Relaxed structures from a DFT study of interstitial Cu at the antiphase boundary on (110) in GaAs (F-43m); after sliding sideways from the ideal structure

They can include metastable forms, forms that only their symmetry keeps from distorting, and reference structures, such as a clean host or a free molecule. Many lattices were held, and may come from another functional. Learned potentials proposed many of the starting structures, and made any amorphous part.

A periodic cell with the fault and a point defect at one site (108 As, 1 Cu and 108 Ga atoms, charge +1), relaxed in r2SCAN:
217
Lattice="0 11.3437 0 -12.0318 0 0 0 0 36.1827" pbc="T T T"
Ga -10.027 3.034 0.848
Ga -6.012 2.996 0.939
Ga -2.01 2.996 0.939
As -8.013 4.42 0.939
As -4.011 4.413 0.93
As -0.009 4.42 0.939
Ga -6.009 8.668 0.941
Ga -2.013 8.668 0.94
As -8.015 10.087 0.933
As -4.011 10.092 0.94
As -0.007 10.087 0.933
Ga -10.027 8.676 0.961
Ga -7.941 0.179 2.902
Ga -4.011 0.152 2.939
Ga -0.081 0.179 2.902
As -10.026 1.662 2.946
Ga -12.028 5.821 2.949
Ga -8.026 5.821 2.948
Ga -4.011 5.807 2.934
As -6.013 7.231 2.946
As -2.009 7.231 2.946
As -5.987 1.613 2.985
As -2.035 1.613 2.985
As -10.027 7.244 2.972
Cu -10.028 11.008 4.265
Ga -6.013 3.03 5.005
Ga -2.009 3.03 5.006
Ga -10.026 3.055 5.004
As -8.014 4.445 4.966
As -4.011 4.441 4.962
As -0.008 4.445 4.966
Ga -10.027 8.597 5.02
Ga -5.941 8.608 4.964
Ga -2.081 8.608 4.965
As -7.942 10.078 4.993
As -4.011 10.113 4.96
As -0.08 10.078 4.993
As -10.026 1.501 6.949
As -6.008 1.51 6.965
As -2.012 1.509 6.965
As -10.026 7.154 7.002
As -6.012 7.164 6.971
As -2.009 7.164 6.972
Ga -4.01 0.043 7.079
Ga -8.005 0.053 7.095
Ga -0.015 0.054 7.096
Ga -8.012 5.706 7.078
Ga -4.01 5.704 7.076
Ga -0.009 5.706 7.078
Ga -8.019 4.21 8.971
Ga -4.01 4.214 8.975
Ga -0.001 4.21 8.971
Ga -8.018 9.888 8.979
Ga -4.01 9.89 8.97
Ga -0.002 9.888 8.979
As -10.026 2.755 9.067
As -6.012 2.759 9.073
As -2.008 2.759 9.073
As -10.026 8.44 9.083
As -6.013 8.435 9.067
As -2.007 8.435 9.067
Ga -10.026 1.236 11.043
Ga -6.014 1.238 11.044
Ga -2.006 1.238 11.045
Ga -10.026 6.908 11.05
Ga -6.016 6.91 11.041
Ga -2.004 6.91 11.041
As -8.021 5.5 11.059
As -4.01 5.504 11.06
As 0.001 5.5 11.059
As -8.02 11.173 11.066
As -4.01 11.171 11.061
As -0.001 11.173 11.067
As -10.026 2.681 13.032
As -6.015 2.681 13.034
As -2.005 2.681 13.034
As -10.026 8.352 13.038
As -6.016 8.351 13.033
As -2.005 8.351 13.033
Ga -8.02 4.095 13.065
Ga -4.01 4.097 13.065
Ga 0 4.095 13.065
Ga -8.021 9.766 13.07
Ga -4.01 9.765 13.065
Ga 0 9.766 13.07
Ga -10.026 1.258 15.048
Ga -6.015 1.258 15.049
Ga -2.006 1.258 15.049
Ga -6.016 6.929 15.049
Ga -2.005 6.929 15.049
As -8.021 5.514 15.057
As -4.01 5.515 15.057
As 0 5.514 15.057
Ga -10.026 6.929 15.052
As -8.021 11.187 15.058
As -4.01 11.186 15.056
As 0 11.187 15.058
As -10.026 2.678 17.053
As -6.015 2.677 17.054
As -2.005 2.677 17.054
Ga -8.021 4.093 17.056
Ga -4.01 4.093 17.056
Ga 0 4.093 17.056
As -10.026 8.35 17.055
As -6.016 8.349 17.053
As -2.005 8.35 17.053
Ga -8.021 9.766 17.057
Ga -4.01 9.765 17.056
Ga 0 9.766 17.057
As -8.021 5.514 19.05
As -4.01 5.514 19.05
As 0 5.514 19.05
As -4.01 11.186 19.05
Ga -10.026 1.257 19.064
Ga -6.016 1.257 19.065
Ga -2.005 1.257 19.065
Ga -10.026 6.929 19.065
Ga -6.016 6.929 19.064
Ga -2.005 6.929 19.064
As -8.021 11.186 19.05
As 0 11.186 19.051
Ga -8.021 4.095 21.046
Ga -4.01 4.094 21.046
Ga 0 4.094 21.046
Ga -8.021 9.766 21.047
Ga -4.011 9.766 21.046
Ga 0 9.766 21.047
As -10.026 2.68 21.072
As -6.016 2.68 21.073
As -2.005 2.679 21.073
As -10.026 8.351 21.074
As -6.016 8.351 21.072
As -2.005 8.351 21.073
As -8.021 5.501 23.045
As -4.011 5.501 23.045
As 0 5.501 23.045
As -8.022 11.173 23.045
As -4.011 11.173 23.045
As 0 11.173 23.045
Ga -10.027 1.238 23.069
Ga -6.016 1.238 23.07
Ga -2.006 1.238 23.07
Ga -10.027 6.909 23.071
Ga -6.016 6.909 23.07
Ga -2.006 6.909 23.07
As -10.027 2.762 25.033
As -6.017 2.762 25.035
As -2.006 2.762 25.035
As -10.027 8.434 25.036
As -6.016 8.434 25.034
As -2.006 8.434 25.034
Ga -8.022 4.216 25.139
Ga -4.011 4.215 25.139
Ga -0.001 4.216 25.139
Ga -8.022 9.887 25.138
Ga -4.011 9.888 25.139
Ga -0.001 9.887 25.139
Ga -8.022 0.048 27.025
Ga -4.011 0.048 27.026
Ga -0.001 0.048 27.026
Ga -8.022 5.72 27.026
Ga -4.011 5.72 27.025
Ga -0.001 5.721 27.026
As -10.027 1.502 27.134
As -6.017 1.501 27.136
As -2.006 1.501 27.136
As -10.027 7.174 27.137
As -6.016 7.174 27.135
As -2.006 7.174 27.135
Ga -10.027 3.026 29.091
Ga -6.016 3.025 29.096
Ga -2.005 3.025 29.096
As -8.021 4.434 29.124
As -4.011 4.433 29.123
As 0 4.434 29.124
Ga -10.027 8.697 29.098
Ga -6.016 8.697 29.095
Ga -2.006 8.697 29.095
As -8.021 10.105 29.123
As -4.011 10.107 29.125
As 0 10.105 29.124
Ga -8.021 0.167 31.118
Ga -4.011 0.168 31.121
Ga -0.001 0.168 31.118
As -10.027 1.582 31.092
As -6.017 1.584 31.099
As -2.006 1.584 31.099
Ga -8.021 5.839 31.12
Ga -4.011 5.837 31.118
Ga -0.001 5.839 31.12
As -10.027 7.254 31.102
As -6.015 7.253 31.097
As -2.007 7.253 31.096
Ga -10.027 3.007 33.09
Ga -6.017 3.004 33.105
Ga -2.005 3.004 33.104
As -8.022 4.421 33.124
As -4.011 4.418 33.121
As 0 4.421 33.124
Ga -10.027 8.673 33.108
Ga -6.015 8.673 33.101
Ga -2.008 8.673 33.101
As -8.021 10.086 33.117
As -4.011 10.09 33.121
As -0.002 10.086 33.117
Ga -8.01 0.158 35.107
Ga -4.011 0.162 35.114
Ga -0.011 0.158 35.107
As -10.027 1.562 35.092
As -6.014 1.581 35.119
As -2.008 1.581 35.12
Ga -8.021 5.843 35.116
Ga -4.011 5.836 35.112
Ga -0.001 5.843 35.116
As -10.027 7.261 35.133
As -6.014 7.255 35.118
As -2.008 7.255 35.118

A periodic cell with the fault and a point defect at one site (108 As, 1 Cu and 108 Ga atoms, charge +1), relaxed in r2SCAN:
217
Lattice="0 11.3437 0 -12.0318 0 0 0 0 36.1827" pbc="T T T"
Ga -10.017 2.993 0.926
Ga -6.017 2.995 0.938
Ga -2.017 2.992 0.926
As -8.02 4.414 0.931
As -4.014 4.414 0.931
As -0.001 4.394 0.905
Ga -10.029 8.673 0.942
Ga -6.017 8.67 0.934
Ga -2.005 8.673 0.942
As -8.021 10.086 0.93
As -4.013 10.086 0.93
As -0.001 10.093 0.942
Ga -0.001 5.847 2.849
Ga -8.013 0.152 2.923
Ga -4.021 0.152 2.923
Ga -0.001 0.162 2.94
As -10.017 1.573 2.948
As -2.017 1.573 2.948
Ga -8.018 5.837 2.916
Ga -4.015 5.837 2.916
As -6.017 1.579 2.961
As -10.026 7.249 2.962
As -2.007 7.249 2.962
As -6.017 7.253 2.952
Ga -9.93 3.045 4.907
Ga -2.103 3.045 4.907
As -0.001 4.483 4.923
As -8.022 10.082 4.924
As -4.011 10.082 4.924
As 0 10.094 4.943
Ga -6.016 3.009 4.959
As -7.984 4.474 4.953
As -4.049 4.474 4.953
Ga -10.031 8.675 4.972
Ga -6.016 8.668 4.963
Ga -2.001 8.675 4.972
Cu -0.001 2.325 6.096
As -6.016 1.505 6.939
As -9.953 1.492 6.986
As -2.079 1.492 6.987
As -10.026 7.173 6.954
As -6.016 7.177 6.955
As -2.006 7.173 6.954
Ga -7.954 11.306 7.038
Ga -4.079 11.305 7.038
Ga -8.019 5.722 7.079
Ga -4.013 5.722 7.079
Ga 0 5.72 7.069
Ga 0 11.307 7.082
Ga -8.011 4.218 8.966
Ga -4.02 4.218 8.966
Ga 0 4.208 8.961
Ga -8.023 9.875 8.981
Ga -4.008 9.875 8.981
Ga 0 9.871 9.01
As -6.016 2.748 9.057
As -10.014 2.762 9.089
As -2.017 2.761 9.089
As -10.025 8.423 9.064
As -6.016 8.423 9.067
As -2.006 8.423 9.064
Ga -6.015 1.236 11.037
Ga -10.024 6.903 11.04
Ga -6.015 6.908 11.046
Ga -2.007 6.903 11.04
Ga -10.021 1.236 11.054
Ga -2.009 1.236 11.055
As -8.017 5.497 11.06
As -4.013 5.497 11.06
As 0.001 5.495 11.052
As -8.02 11.17 11.06
As -4.011 11.169 11.06
As 0.001 11.178 11.073
As -10.025 2.679 13.04
As -6.015 2.676 13.03
As -2.006 2.679 13.04
As -10.026 8.346 13.031
As -6.015 8.349 13.035
As -2.004 8.346 13.031
Ga -8.018 4.093 13.067
Ga -4.012 4.093 13.067
Ga 0.001 4.092 13.063
Ga -8.021 9.762 13.065
Ga -4.009 9.762 13.065
Ga 0.001 9.76 13.071
Ga -6.015 1.254 15.047
Ga -10.025 6.926 15.049
Ga -2.005 6.926 15.049
Ga -10.026 1.254 15.054
Ga -2.004 1.254 15.054
As -8.019 5.512 15.057
As -4.011 5.512 15.056
As 0.001 5.512 15.053
Ga -6.015 6.927 15.051
As -8.021 11.183 15.054
As -4.009 11.183 15.054
As 0.001 11.183 15.058
As -10.026 2.675 17.055
As -6.015 2.673 17.051
As -2.004 2.675 17.055
Ga -8.02 4.09 17.057
Ga -4.01 4.09 17.057
Ga 0.001 4.091 17.055
As -10.026 8.346 17.052
As -6.015 8.347 17.053
As -2.005 8.346 17.052
Ga -8.021 9.762 17.056
Ga -4.01 9.762 17.056
Ga 0.001 9.761 17.058
As -8.021 5.511 19.049
As -4.01 5.511 19.049
As 0 5.511 19.048
As -8.021 11.183 19.048
As -4.01 11.183 19.048
As 0 11.182 19.05
Ga -10.026 1.254 19.066
Ga -6.015 1.254 19.064
Ga -2.005 1.254 19.066
Ga -10.026 6.926 19.064
Ga -6.016 6.926 19.065
Ga -2.005 6.926 19.064
Ga -8.021 4.091 21.047
Ga -4.011 4.091 21.047
Ga 0 4.091 21.045
Ga -8.021 9.763 21.046
Ga -4.011 9.763 21.046
Ga 0 9.763 21.047
As -10.027 2.676 21.072
As -6.016 2.676 21.071
As -2.005 2.676 21.073
As -10.026 8.348 21.072
As -6.016 8.348 21.072
As -2.005 8.348 21.072
As -8.022 5.497 23.044
As -4.011 5.497 23.044
As 0 5.497 23.043
As -8.022 11.169 23.044
As -4.011 11.169 23.044
As 0 11.169 23.045
Ga -10.027 1.234 23.071
Ga -6.016 1.234 23.07
Ga -2.006 1.234 23.071
Ga -10.027 6.906 23.07
Ga -6.016 6.906 23.07
Ga -2.006 6.906 23.07
As -10.027 2.758 25.034
As -6.017 2.758 25.034
As -2.006 2.758 25.034
As -10.027 8.43 25.034
As -6.017 8.429 25.034
As -2.006 8.43 25.034
Ga -8.022 4.211 25.139
Ga -4.011 4.211 25.139
Ga -0.001 4.212 25.137
Ga -8.022 9.883 25.139
Ga -4.012 9.883 25.139
Ga -0.001 9.883 25.14
Ga -8.022 0.044 27.026
Ga -4.012 0.044 27.026
Ga -0.001 0.044 27.027
Ga -8.022 5.716 27.026
Ga -4.012 5.716 27.026
Ga -0.001 5.717 27.024
As -10.028 1.497 27.134
As -6.017 1.498 27.135
As -2.006 1.497 27.134
As -10.028 7.17 27.135
As -6.017 7.169 27.134
As -2.007 7.17 27.135
Ga -10.028 3.021 29.094
Ga -6.017 3.022 29.096
Ga -2.007 3.021 29.094
As -8.023 4.43 29.123
As -4.012 4.43 29.123
As -0.001 4.43 29.12
Ga -10.027 8.694 29.096
Ga -6.017 8.693 29.095
Ga -2.007 8.694 29.096
As -8.022 10.102 29.122
As -4.012 10.102 29.122
As -0.001 10.102 29.124
Ga -8.022 0.164 31.118
Ga -4.013 0.164 31.119
Ga -0.001 0.164 31.121
As -10.028 1.579 31.095
As -6.017 1.58 31.098
As -2.007 1.579 31.095
Ga -8.023 5.836 31.119
Ga -4.012 5.836 31.119
Ga -0.001 5.837 31.114
As -10.028 7.251 31.097
As -6.017 7.25 31.095
As -2.007 7.251 31.097
Ga -10.027 3.001 33.099
Ga -6.017 3.001 33.104
Ga -2.008 3.001 33.099
As -8.023 4.416 33.12
As -4.012 4.416 33.12
As -0.001 4.415 33.112
Ga -10.028 8.672 33.104
Ga -6.017 8.67 33.101
Ga -2.007 8.672 33.103
As -8.022 10.086 33.117
As -4.013 10.086 33.117
As -0.001 10.087 33.122
Ga -8.021 0.16 35.108
Ga -4.013 0.16 35.108
Ga -0.001 0.162 35.113
As -10.026 1.576 35.11
As -6.017 1.579 35.117
As -2.008 1.575 35.11
Ga -8.023 5.836 35.111
Ga -4.011 5.836 35.111
Ga -0.001 5.838 35.098
As -10.028 7.254 35.121
As -6.017 7.251 35.116
As -2.006 7.254 35.121

A periodic cell with the fault and a point defect at one site (108 As, 1 Cu and 108 Ga atoms, charge +1), relaxed in r2SCAN:
217
Lattice="0 11.3437 0 -12.0318 0 0 0 0 36.1827" pbc="T T T"
Ga -10.013 3.005 0.92
Ga -6.016 2.99 0.942
Ga -2.019 3.006 0.92
As -8.013 4.419 0.932
As -4.02 4.419 0.933
As 0 4.41 0.946
Ga -10.017 8.659 0.94
Ga -6.016 8.662 0.94
Ga -2.016 8.659 0.94
As -8.02 10.084 0.932
As -4.012 10.084 0.932
As 0 10.067 0.889
Ga 0.001 0.055 2.901
As -9.958 1.561 2.936
As -2.072 1.562 2.937
Ga -8.018 5.842 2.92
Ga -4.014 5.842 2.92
Ga 0 5.857 2.922
Ga -7.96 0.082 2.971
Ga -4.071 0.082 2.971
As -6.015 1.58 2.975
As -10.022 7.258 2.965
As -6.016 7.259 2.966
As -2.01 7.259 2.966
Cu -12.03 2.383 3.858
As -7.981 4.472 4.949
As -4.05 4.472 4.949
Ga -9.929 3.048 5.043
Ga -6.015 3.004 4.988
Ga -2.102 3.049 5.043
As 0 4.51 4.983
Ga -10.028 8.671 4.984
Ga -6.015 8.661 4.994
Ga -2.003 8.672 4.983
As -8.018 10.076 4.988
As -4.013 10.077 4.988
As 0.001 10.088 4.959
As -10.014 1.498 6.969
As -6.015 1.501 6.959
As -2.015 1.498 6.969
As -10.023 7.168 6.961
As -6.014 7.167 6.972
As -2.006 7.169 6.961
Ga -12.031 0.048 7.053
Ga -8.01 0.036 7.079
Ga -4.019 0.036 7.079
Ga -8.017 5.713 7.082
Ga -4.011 5.714 7.081
Ga -12.03 5.728 7.16
Ga -12.03 4.181 9.002
Ga -8.017 4.21 8.968
Ga -4.011 4.21 8.968
Ga -12.03 9.892 8.956
Ga -8.018 9.884 8.972
Ga -4.01 9.885 8.972
As -10.016 2.749 9.077
As -2.012 2.748 9.077
As -6.014 2.754 9.066
As -10.027 8.433 9.062
As -6.014 8.43 9.071
As -2.002 8.433 9.063
Ga -10.022 1.228 11.048
Ga -6.013 1.233 11.041
Ga -2.005 1.227 11.048
Ga -10.024 6.909 11.037
Ga -6.014 6.907 11.04
Ga -2.003 6.909 11.037
As -12.029 5.499 11.068
As -8.02 5.499 11.056
As -4.008 5.499 11.055
As -12.029 11.167 11.053
As -8.017 11.166 11.063
As -4.01 11.165 11.063
As -10.024 2.677 13.033
As -6.014 2.678 13.029
As -2.003 2.677 13.033
As -10.023 8.348 13.03
As -6.013 8.345 13.034
As -2.003 8.348 13.03
Ga -12.03 4.092 13.071
Ga -8.019 4.093 13.061
Ga -4.008 4.093 13.061
Ga -12.03 9.761 13.06
Ga -8.017 9.761 13.067
Ga -4.009 9.761 13.067
Ga -10.025 1.255 15.048
Ga -6.014 1.256 15.046
Ga -2.004 1.255 15.048
Ga -10.024 6.928 15.047
Ga -6.015 6.926 15.049
Ga -2.004 6.927 15.047
As -12.03 11.184 15.049
As -12.03 5.513 15.058
As -8.02 5.511 15.053
As -4.009 5.512 15.052
As -8.019 11.184 15.055
As -4.009 11.184 15.054
As -2.005 8.348 17.05
As -10.026 2.675 17.051
As -6.015 2.676 17.05
As -2.005 2.676 17.051
Ga -8.021 4.091 17.053
Ga -4.01 4.092 17.053
Ga 0.001 4.091 17.057
As -10.025 8.349 17.05
As -6.015 8.348 17.051
Ga -8.02 9.765 17.055
Ga -4.01 9.764 17.054
Ga 0.001 9.764 17.051
As -8.021 5.513 19.046
As -4.011 5.513 19.046
As 0 5.513 19.048
As -8.021 11.185 19.048
As -4.011 11.185 19.048
As 0 11.184 19.045
Ga -10.027 1.256 19.062
Ga -6.016 1.257 19.062
Ga -2.005 1.256 19.062
Ga -10.026 6.928 19.061
Ga -6.016 6.928 19.062
Ga -2.005 6.928 19.061
Ga -8.023 4.094 21.043
Ga -4.012 4.094 21.043
Ga -0.001 4.094 21.045
Ga -8.023 9.765 21.044
Ga -4.012 9.765 21.044
Ga -0.001 9.765 21.042
As -10.028 2.679 21.07
As -6.017 2.679 21.07
As -2.007 2.679 21.07
As -10.028 8.351 21.07
As -6.017 8.351 21.07
As -2.007 8.35 21.07
As -8.024 5.5 23.042
As -4.013 5.5 23.042
As -0.002 5.5 23.043
As -8.023 11.172 23.043
As -4.013 11.172 23.043
As -0.002 11.171 23.041
Ga -10.029 1.236 23.067
Ga -6.018 1.236 23.067
Ga -2.007 1.236 23.067
Ga -10.029 6.909 23.067
Ga -6.018 6.909 23.068
Ga -2.008 6.909 23.067
As -10.029 2.76 25.031
As -6.018 2.76 25.032
As -2.008 2.76 25.031
As -10.028 8.432 25.033
As -6.018 8.432 25.032
As -2.007 8.432 25.032
Ga -8.023 4.214 25.135
Ga -4.013 4.214 25.135
Ga -0.002 4.214 25.136
Ga -8.023 9.885 25.136
Ga -4.013 9.886 25.136
Ga -0.002 9.886 25.134
Ga -8.024 0.046 27.024
Ga -4.013 0.046 27.024
Ga -0.003 0.046 27.021
Ga -8.023 5.718 27.023
Ga -4.013 5.718 27.023
Ga -0.003 5.718 27.024
As -10.029 1.5 27.131
As -6.018 1.499 27.133
As -2.008 1.5 27.131
As -10.029 7.171 27.133
As -6.018 7.172 27.133
As -2.008 7.172 27.133
Ga -10.028 3.023 29.091
Ga -6.017 3.022 29.093
Ga -2.007 3.023 29.091
As -8.022 4.431 29.12
As -4.012 4.431 29.12
As -0.001 4.432 29.122
Ga -10.028 8.694 29.094
Ga -6.017 8.695 29.093
Ga -2.007 8.694 29.094
As -8.023 10.103 29.122
As -4.012 10.104 29.122
As -0.001 10.103 29.118
Ga -8.023 0.163 31.119
Ga -4.011 0.163 31.119
Ga -0.001 0.165 31.112
As -10.028 1.58 31.092
As -6.017 1.578 31.096
As -2.007 1.58 31.092
Ga -8.022 5.838 31.114
Ga -4.012 5.838 31.115
Ga -0.001 5.838 31.117
As -10.027 7.253 31.097
As -6.017 7.253 31.095
As -2.006 7.253 31.097
Ga -10.026 3.004 33.093
Ga -6.017 3 33.099
Ga -2.008 3.004 33.093
As -8.02 4.416 33.114
As -4.014 4.416 33.115
As -0.001 4.417 33.119
Ga -10.028 8.671 33.103
Ga -6.018 8.673 33.1
Ga -2.007 8.671 33.104
As -8.023 10.088 33.122
As -4.012 10.087 33.123
As -0.002 10.087 33.113
Ga -8.02 0.165 35.111
Ga -4.014 0.165 35.112
Ga -0.001 0.176 35.091
As -10.024 1.583 35.107
As -6.017 1.582 35.118
As -2.01 1.583 35.108
Ga -8.018 5.832 35.106
Ga -4.016 5.832 35.106
Ga -0.001 5.831 35.114
As -10.026 7.246 35.118
As -2.009 7.245 35.118
As -6.017 7.253 35.114

A periodic cell with the fault and a point defect at one site (108 As, 1 Cu and 108 Ga atoms, charge +1), relaxed in r2SCAN:
217
Lattice="0 11.3437 0 -12.0318 0 0 0 0 36.1827" pbc="T T T"
Ga -10.024 3 0.946
Ga -6.01 2.999 0.941
Ga -2.005 2.999 0.941
As -8.017 4.413 0.934
As -4.008 4.418 0.937
As 0.001 4.413 0.934
Ga -10.024 8.674 0.934
Ga -6.014 8.673 0.944
Ga -2.001 8.674 0.943
As -12.028 10.091 0.94
As -8.019 10.09 0.94
As -4.008 10.086 0.936
Ga -8.017 0.169 2.929
Ga -4.009 0.156 2.928
Ga 0 0.169 2.929
Ga -8.011 5.832 2.921
Ga -4.009 5.833 2.93
Ga -0.006 5.832 2.921
As -10.024 7.238 2.944
As -10.024 1.585 2.969
As -6.009 1.578 2.958
As -2.008 1.578 2.958
As -6.012 7.25 2.963
As -2.005 7.25 2.962
As -8.009 4.423 4.928
As -4.009 4.435 4.941
As -0.009 4.422 4.928
Ga -10.025 8.721 4.887
Ga -6.017 8.694 4.949
Ga -2.002 8.694 4.949
As -8.015 10.11 4.939
As -4.01 10.099 4.94
As -0.004 10.11 4.939
Ga -10.025 3.018 4.97
Ga -6.003 3.011 4.953
Ga -2.016 3.01 4.953
As -10.026 1.49 6.938
As -6.015 1.488 6.92
As -2.006 1.488 6.92
As -10.027 7.226 6.917
Ga -8.021 0.034 7.045
Ga -4.01 0.029 7.04
Ga 0 0.034 7.045
Ga -7.933 5.738 6.991
Ga -4.011 5.701 7.044
Ga -0.089 5.738 6.99
As -5.983 7.206 6.96
As -2.039 7.207 6.96
Cu -10.027 4.984 8.024
Ga -4.012 4.231 8.949
As -5.982 2.723 9.035
As -2.042 2.723 9.034
Ga -7.928 4.192 9.003
Ga -0.095 4.192 9.003
Ga -8.022 9.898 8.95
Ga -4.012 9.901 8.953
Ga -0.001 9.897 8.95
As -10.028 2.709 9.075
As -10.028 8.441 9.057
As -6.016 8.442 9.075
As -2.007 8.442 9.074
Ga -6.021 1.236 11.047
Ga -2.005 1.235 11.046
Ga -10.029 6.911 11.024
Ga -6.006 6.92 11.042
Ga -2.021 6.921 11.042
Ga -10.029 1.214 11.104
As -8.012 5.506 11.067
As -4.013 5.495 11.053
As -0.015 5.506 11.066
As -8.02 11.165 11.056
As -4.013 11.174 11.053
As -0.007 11.165 11.056
As -6.018 2.679 13.033
As -2.011 2.679 13.033
As -10.031 8.344 13.025
As -6.015 8.352 13.038
As -2.015 8.352 13.037
As -10.031 2.692 13.052
Ga -8.017 4.098 13.074
Ga -4.015 4.097 13.065
Ga -0.013 4.098 13.074
Ga -8.024 9.76 13.065
Ga -4.015 9.774 13.066
Ga -0.006 9.76 13.065
Ga -10.031 6.928 15.049
Ga -10.031 1.255 15.061
Ga -6.022 1.256 15.052
Ga -2.009 1.256 15.051
As -8.024 5.516 15.061
As -4.015 5.512 15.057
As -0.007 5.516 15.061
Ga -6.018 6.93 15.055
Ga -2.013 6.931 15.054
As -8.027 11.182 15.055
As -4.015 11.187 15.058
As -0.004 11.182 15.055
As -10.031 2.676 17.06
As -6.021 2.674 17.055
As -2.009 2.674 17.054
Ga -8.025 4.092 17.061
Ga -4.015 4.09 17.058
Ga -0.005 4.092 17.061
As -10.031 8.348 17.052
As -6.02 8.349 17.057
As -2.011 8.348 17.057
Ga -8.026 9.764 17.059
Ga -4.015 9.765 17.06
Ga -0.005 9.764 17.059
Ga -10.03 1.254 19.072
Ga -6.02 1.254 19.069
Ga -2.009 1.254 19.068
As -8.025 5.512 19.052
As -4.015 5.51 19.051
As -0.004 5.512 19.052
Ga -10.03 6.927 19.067
Ga -6.019 6.926 19.069
Ga -2.01 6.926 19.069
As -8.025 11.182 19.052
As -4.014 11.183 19.052
As -0.004 11.182 19.052
Ga -4.014 4.09 21.05
As -10.03 2.675 21.077
As -6.019 2.675 21.075
As -2.009 2.675 21.075
Ga -8.024 4.09 21.051
Ga -0.003 4.09 21.051
As -10.03 8.347 21.074
As -6.019 8.347 21.076
As -2.009 8.347 21.076
Ga -8.024 9.762 21.051
Ga -4.014 9.762 21.051
Ga -0.004 9.762 21.051
As -8.024 5.496 23.048
As -4.013 5.495 23.048
As -0.003 5.496 23.048
As -8.024 11.167 23.048
As -4.013 11.167 23.048
As -0.003 11.167 23.048
Ga -10.029 1.232 23.076
Ga -6.018 1.232 23.075
Ga -2.008 1.232 23.075
Ga -10.029 6.904 23.074
Ga -6.018 6.904 23.076
Ga -2.008 6.904 23.076
As -10.028 2.756 25.039
As -6.017 2.756 25.038
As -2.007 2.756 25.038
As -10.028 8.428 25.037
As -6.017 8.428 25.038
As -2.007 8.428 25.038
Ga -8.023 4.21 25.144
Ga -4.012 4.21 25.144
Ga -0.001 4.21 25.144
Ga -8.023 9.882 25.144
Ga -4.012 9.882 25.144
Ga -0.002 9.881 25.144
Ga -8.021 0.042 27.032
Ga -4.011 0.042 27.032
Ga 0 0.042 27.032
Ga -8.021 5.714 27.032
Ga -4.011 5.714 27.032
Ga 0 5.714 27.032
As -10.027 1.496 27.14
As -6.016 1.496 27.139
As -2.006 1.496 27.139
As -10.027 7.168 27.138
As -6.016 7.168 27.139
As -2.006 7.168 27.139
Ga -10.026 3.02 29.102
Ga -6.015 3.02 29.101
Ga -2.005 3.02 29.101
As -8.021 4.429 29.128
As -4.01 4.429 29.129
As 0.001 4.429 29.128
Ga -10.026 8.692 29.1
Ga -6.015 8.692 29.102
Ga -2.005 8.692 29.102
As -8.021 10.101 29.129
As -4.01 10.101 29.128
As 0.001 10.101 29.128
Ga -12.03 0.164 31.125
Ga -8.02 0.164 31.126
Ga -4.009 0.163 31.125
As -10.025 1.579 31.103
As -6.014 1.579 31.102
As -2.004 1.579 31.102
Ga -12.03 5.835 31.125
Ga -8.02 5.835 31.125
Ga -4.009 5.835 31.126
As -10.025 7.25 31.101
As -6.014 7.25 31.103
As -2.004 7.251 31.103
Ga -10.024 3 33.11
Ga -6.013 3 33.109
Ga -2.003 3 33.108
As -12.029 4.415 33.125
As -8.019 4.415 33.125
As -4.008 4.416 33.126
Ga -10.024 8.673 33.106
Ga -6.014 8.672 33.109
Ga -2.003 8.673 33.109
As -12.029 10.088 33.125
As -8.019 10.088 33.125
As -4.008 10.087 33.125
Ga -12.029 0.164 35.117
Ga -8.018 0.164 35.117
Ga -4.008 0.163 35.116
As -10.024 1.581 35.125
As -6.012 1.58 35.122
As -2.003 1.58 35.122
Ga -12.03 5.836 35.115
Ga -8.018 5.836 35.115
Ga -4.008 5.838 35.117
As -10.024 7.252 35.118
As -6.014 7.254 35.123
As -2.002 7.254 35.124
